Relaxed point defects in SnInCuS4 (Imma)

Each is one defect in a periodic cell, named by the atoms that it adds and removes. Nearby atoms may have rearranged, and its site needn't be the most stable one. Unless it was free, the lattice is the bulk crystal's, which may come from another functional.

Sn in place of one S atom (Cu8In8S31Sn9, charge -2), loosely relaxed in r2SCAN+rVV10:
56
Lattice="-7.393 7.4337 0 7.393 7.4337 0 -7.393 0 -10.466" pbc="T T T"
S -9.099 1.858 -10.431
Cu -11.159 9.269 -9.018
Cu -3.358 9.283 -8.864
S -7.405 3.744 -7.913
In -5.585 5.6 -7.871
S -0.002 7.399 -7.921
In -5.584 12.976 -7.877
S -3.728 3.749 -7.774
In -1.832 5.537 -7.847
In -9.231 5.604 -7.85
S -11.124 7.384 -7.761
S -7.428 7.38 -7.803
S -3.662 7.366 -7.753
S -7.423 11.195 -7.81
S -3.665 11.201 -7.764
Cu -7.415 9.303 -6.552
Cu -0.005 9.29 -6.641
S -5.503 1.858 -5.266
S -5.491 9.283 -5.271
S -1.901 9.29 -5.27
S -1.916 1.847 -5.231
Sn -3.684 3.734 -5.23
S -5.509 5.583 -5.234
S -1.878 5.569 -5.236
Sn -3.678 7.414 -5.217
Sn -3.683 11.158 -5.223
S -5.52 12.996 -5.238
S -1.888 13.016 -5.244
Sn -3.702 14.841 -5.217
Cu 0.002 5.515 -3.898
Cu -7.417 5.636 -3.915
S -3.668 3.755 -2.718
S -0.131 7.42 -2.678
S 3.709 7.405 -2.713
S -3.749 7.489 -2.693
In -5.597 9.301 -2.66
In 1.678 9.315 -2.715
S -3.74 11.103 -2.691
S -0.148 11.187 -2.677
In -1.932 1.862 -2.595
S -0.038 3.671 -2.561
S -7.428 7.492 -2.574
In -1.885 9.288 -2.605
Cu 3.77 5.535 -1.397
Cu -3.613 5.631 -1.405
Sn -0.048 11.097 -0.051
S 1.83 1.854 -0.009
Sn 0.088 3.728 -0.004
S 1.88 5.485 -0.01
S -1.771 5.573 -0.012
S -5.508 5.654 -0.02
Sn -7.304 7.414 -0.017
Sn -0.054 7.484 -0.035
S -1.973 9.286 -0.003
Sn 2.122 9.288 0
S -1.769 13.004 -0.005

Sn in place of one Cu atom (Cu7In8S32Sn9, charge +3), relaxed in r2SCAN+rVV10:
56
Lattice="-7.393 7.4337 0 7.393 7.4337 0 -7.393 0 -10.466" pbc="T T T"
Sn -7.392 7.423 -10.445
S -9.204 9.288 -10.358
S -5.578 9.291 -10.355
Sn -7.394 11.148 -10.443
Cu -11.151 9.292 -9.072
Cu -3.622 9.291 -9.074
S -7.396 3.828 -7.966
S -0.003 7.314 -7.98
In -1.927 5.48 -7.874
In -9.317 5.662 -7.868
In -5.474 5.661 -7.869
S -7.394 7.373 -7.895
S -7.395 11.208 -7.895
In -5.472 12.914 -7.875
S -3.769 3.719 -7.761
S -11.16 7.423 -7.765
S -3.629 7.423 -7.766
S -3.629 11.153 -7.763
Cu -7.388 9.284 -6.658
Sn -0.001 9.283 -6.629
S -1.907 1.861 -5.277
S -5.484 9.292 -5.275
S -5.481 1.864 -5.157
Sn -3.614 3.793 -5.212
S -5.527 5.529 -5.236
S -1.859 5.633 -5.236
S 1.864 5.633 -5.242
Sn -11.009 7.37 -5.218
Sn -3.776 7.369 -5.218
S -1.914 9.3 -5.157
Sn -3.778 11.227 -5.213
S -1.862 12.965 -5.231
Cu -7.387 5.526 -3.819
Cu 0.008 5.635 -3.825
In -1.858 1.862 -2.657
S -3.708 3.683 -2.687
S 0 3.681 -2.66
S -7.394 7.474 -2.662
S -3.687 7.478 -2.691
S 3.684 7.478 -2.691
In -5.539 9.296 -2.655
S -3.684 11.116 -2.687
S 0 7.487 -2.517
S 0 11.094 -2.516
In -1.86 9.292 -2.449
In 1.858 9.293 -2.448
Cu -3.693 5.576 -1.41
Cu 3.702 5.577 -1.413
Sn 0 3.718 -0.168
Sn -7.393 7.425 -0.174
S -1.783 1.858 -0.026
S 1.787 1.858 -0.02
S -1.806 5.547 -0.01
S 1.808 5.548 -0.01
S -1.805 13.023 -0.015
S 1.806 13.024 -0.016

Sn in place of one Cu atom (Cu7In8S32Sn9, charge +1), relaxed in r2SCAN+rVV10:
56
Lattice="-7.393 7.4337 0 7.393 7.4337 0 -7.393 0 -10.466" pbc="T T T"
Sn -7.393 11.184 -10.457
S -1.789 5.613 -10.437
S -9.205 9.321 -10.4
S -5.582 9.319 -10.402
S -5.608 13.047 -10.434
Cu -11.132 9.269 -9.085
Cu -3.663 9.263 -9.088
S -7.391 3.866 -8.238
In -5.489 5.615 -7.951
In -9.294 5.613 -7.95
S -7.392 7.395 -7.921
S -7.392 11.243 -7.899
S -3.71 3.727 -7.779
In -1.87 5.588 -7.82
S -11.089 7.404 -7.774
S -3.694 7.404 -7.77
S 0.002 7.508 -7.847
S -3.68 11.157 -7.781
In -5.519 13.019 -7.82
Cu -7.389 9.333 -6.685
Sn -0.005 9.673 -6.35
S -5.575 5.424 -5.271
S -9.194 9.267 -5.258
S -5.59 9.267 -5.258
S -1.809 12.859 -5.269
S -5.243 1.684 -5.152
Sn -3.582 3.694 -5.229
S -1.894 5.6 -5.21
Sn -10.877 7.304 -5.186
Sn -3.907 7.302 -5.181
Sn -3.806 11.129 -5.229
S -5.493 13.033 -5.215
S -2.152 9.115 -5.146
Cu 0.004 5.625 -3.868
Cu -7.387 5.531 -3.793
S -3.688 3.677 -2.677
S 0 3.669 -2.706
S -3.704 11.113 -2.676
In -1.855 1.823 -2.621
S -3.738 7.418 -2.643
S 3.737 7.416 -2.647
S -7.392 7.451 -2.567
S -0.001 7.492 -2.557
In -5.537 9.26 -2.621
In -1.897 9.265 -2.517
In 1.897 9.262 -2.521
S 0.002 11.065 -2.549
Cu -3.771 5.567 -1.36
Cu 3.768 5.57 -1.357
Sn -0.002 3.823 -0.259
S -1.852 5.628 -0.093
S 1.846 5.629 -0.091
Sn -0.002 0.066 -0.022
S -1.804 1.893 -0.02
S 1.802 1.896 -0.019
Sn -0.002 7.467 0.001

In in place of one Cu atom (Cu7In9S32Sn8, charge +2), loosely relaxed in r2SCAN+rVV10:
56
Lattice="-7.393 7.4337 0 7.393 7.4337 0 -7.393 0 -10.466" pbc="T T T"
Sn -7.392 7.43 -10.455
Sn -7.393 11.149 -10.455
S -9.205 9.292 -10.383
S -5.579 9.294 -10.384
Cu -11.135 9.293 -9.068
Cu -3.647 9.291 -9.075
S -7.395 3.863 -7.989
S -0.001 7.284 -7.998
In -1.908 5.492 -7.872
In -9.301 5.654 -7.868
In -5.488 5.654 -7.87
S -7.393 7.393 -7.905
S -7.394 11.191 -7.905
In -5.487 12.926 -7.875
S -3.753 3.727 -7.765
S -11.147 7.418 -7.768
S -3.64 7.419 -7.77
S -3.642 11.158 -7.768
Cu -7.387 9.287 -6.649
In -0.002 9.285 -6.639
S -1.893 1.859 -5.267
S -5.498 9.291 -5.265
S -5.437 1.859 -5.151
Sn -3.63 3.774 -5.213
S -5.526 5.537 -5.234
S -1.864 5.621 -5.233
S 1.867 5.621 -5.238
Sn -11.023 7.382 -5.217
Sn -3.763 7.381 -5.217
Sn -3.763 11.208 -5.214
S -1.865 12.972 -5.231
S -1.958 9.294 -5.149
Cu -7.391 5.541 -3.821
Cu 0.004 5.618 -3.822
S -3.695 3.685 -2.68
S -3.698 7.473 -2.682
S 3.698 7.473 -2.683
S -3.698 11.118 -2.68
In -1.851 1.861 -2.642
S 0 3.681 -2.629
S -7.394 7.471 -2.631
In -5.543 9.295 -2.638
S 0 7.486 -2.53
In -1.865 9.293 -2.488
In 1.863 9.293 -2.49
S 0 11.096 -2.531
Cu -3.69 5.575 -1.411
Cu 3.701 5.575 -1.412
Sn 0 3.726 -0.123
Sn -7.393 7.421 -0.128
S -1.786 1.859 -0.011
S 1.789 1.859 -0.004
S -1.811 5.564 -0.018
S 1.813 5.564 -0.019
S -1.81 13.011 -0.022
S 1.811 13.012 -0.024

In in place of one Sn atom (Cu8In9S32Sn7, charge -1), loosely relaxed in r2SCAN+rVV10:
56
Lattice="-7.393 7.4337 0 7.393 7.4337 0 -7.393 0 -10.466" pbc="T T T"
S -9.222 1.889 -10.463
S -5.558 1.89 -10.464
Sn -7.391 3.675 -10.463
S -9.193 9.3 -10.458
S -5.581 9.294 -10.455
Cu -11.076 9.321 -9.075
Cu -3.704 9.311 -9.066
S -7.389 3.758 -7.905
In -9.246 5.571 -7.858
In -5.534 5.571 -7.86
In -1.83 5.599 -7.874
S -7.39 7.389 -7.908
S 0.009 7.388 -7.895
S -7.392 11.187 -7.91
In -5.552 13.029 -7.875
S -3.681 3.76 -7.78
S -11.085 7.413 -7.793
S -3.696 7.406 -7.788
S -3.702 11.188 -7.783
Cu -7.387 9.287 -6.648
Cu 0.007 9.285 -6.634
Sn -3.691 0.01 -5.236
S -5.513 1.856 -5.246
S -1.872 1.856 -5.244
Sn -3.684 3.706 -5.235
S -5.495 5.576 -5.22
S -1.89 5.579 -5.218
Sn -3.693 7.444 -5.237
S -5.511 9.287 -5.248
S -1.877 9.294 -5.244
Sn -3.704 11.144 -5.239
S -5.499 13.017 -5.219
S -1.884 13.01 -5.217
Cu -7.386 5.586 -3.841
Cu -0.002 5.584 -3.833
S -3.677 3.687 -2.687
S -3.687 7.459 -2.685
S 3.694 7.456 -2.682
S -3.698 11.113 -2.693
In -1.832 1.837 -2.598
S 0.002 3.69 -2.557
S -7.388 7.479 -2.574
S 0.006 7.471 -2.557
In -5.554 9.271 -2.601
In -1.849 9.295 -2.615
In 1.86 9.301 -2.613
S 0.001 11.115 -2.562
Cu -3.674 5.561 -1.399
Cu 3.694 5.552 -1.404
In 0.002 0.005 -0.001
S -1.791 5.574 -0.026
S 1.796 5.573 -0.026
Sn 0.004 7.441 0.001
Sn 0.008 11.184 -0.003
S -1.819 12.975 -0.017
S 1.828 12.984 -0.013
